Relaxed surfaces of AlGaS3 (R-3m)

Miller indices refer to the conventional cell with roughly a = 3.5 Å, c = 53.2 Å. A slab's termination, or an adsorbate's site, needn't be the most stable one. Unless it was free, the lattice is the bulk crystal's, which may come from another functional.

A (0001) slab (2 Al, 2 Ga and 6 S atoms), relaxed in r2SCAN+rVV10:
10
Lattice="3.537 0 0 -1.7685 3.0632 0 0 0 28.5976" pbc="T T F"
S 0 0 6.823
Al 1.769 1.021 7.931
S 0 2.042 9.435
Ga 0 2.042 11.624
S 1.769 1.021 12.69
S 0 2.042 15.908
Ga 1.769 1.021 16.974
S 1.769 1.021 19.163
Al 0 2.042 20.667
S 0 0 21.775

A (0001) slab (4 Al, 4 Ga and 12 S atoms), relaxed in r2SCAN+rVV10 with the first 10 atoms held:
20
Lattice="3.537 0 0 -1.7685 3.0632 0 0 0 46.3187" pbc="T T F"
S 0 2.042 15.818
Ga 1.769 1.021 16.871
S 1.769 1.021 19.052
Al 0 2.042 20.534
S 0 0 21.628
S 0 2.042 24.691
Al 0 0 25.785
S 1.769 1.021 27.267
Ga 1.769 1.021 29.447
S 0 0 30.501
S 0 0 6.754
Al 1.769 1.021 7.862
S 0 2.042 9.364
Ga 0 2.042 11.552
S 1.769 1.021 12.616
S 1.769 1.021 33.703
Ga 0 0 34.767
S 0 0 36.954
Al 1.769 1.021 38.456
S 0 2.042 39.564
